Relaxed surfaces of Cu2HgSnS4 (I-42m)

Miller indices refer to the conventional cell with roughly a = 5.6 Å, c = 11.1 Å. A slab's termination, or an adsorbate's site, needn't be the most stable one. Unless it was free, the lattice is the bulk crystal's, which may come from another functional.

A (001) slab with N added as an adsorbate (4 Cu, 2 Hg, 1 N, 8 S and 2 Sn atoms), relaxed in RPBE with the first 11 atoms held:
17
Lattice="5.7177 0 0 0 5.7177 0 0 0 25.4773" pbc="T T F"
Cu 0 2.859 6.957
S 1.607 1.439 7.098
S 4.11 4.279 7.098
Hg 0 0 8.619
Sn 2.859 2.859 8.715
S 4.232 1.475 10.267
S 1.485 4.243 10.267
Cu 2.859 0 11.507
Cu 0 2.859 11.47
S 1.373 1.384 12.711
S 4.344 4.334 12.711
Sn 5.475 0.257 14.319
Hg 2.701 3.084 14.274
S 0.802 4.119 15.779
S 4.181 1.772 16.376
Cu 2.058 5.388 16.933
N 3.3 0.926 17.308

A (001) slab (4 Cu, 2 Hg, 8 S and 2 Sn atoms), relaxed in RPBE with the first 11 atoms held:
16
Lattice="5.7177 0 0 0 5.7177 0 0 0 25.4773" pbc="T T F"
Cu 0 2.859 6.957
S 1.607 1.439 7.098
S 4.11 4.279 7.098
Hg 0 0 8.619
Sn 2.859 2.859 8.715
S 4.232 1.475 10.267
S 1.485 4.243 10.267
Cu 2.859 0 11.507
Cu 0 2.859 11.47
S 1.373 1.384 12.711
S 4.344 4.334 12.711
Sn 5.715 0.005 14.262
Hg 2.86 2.875 14.356
S 4.453 1.415 15.877
S 1.239 4.292 15.881
Cu 2.85 5.709 16.015
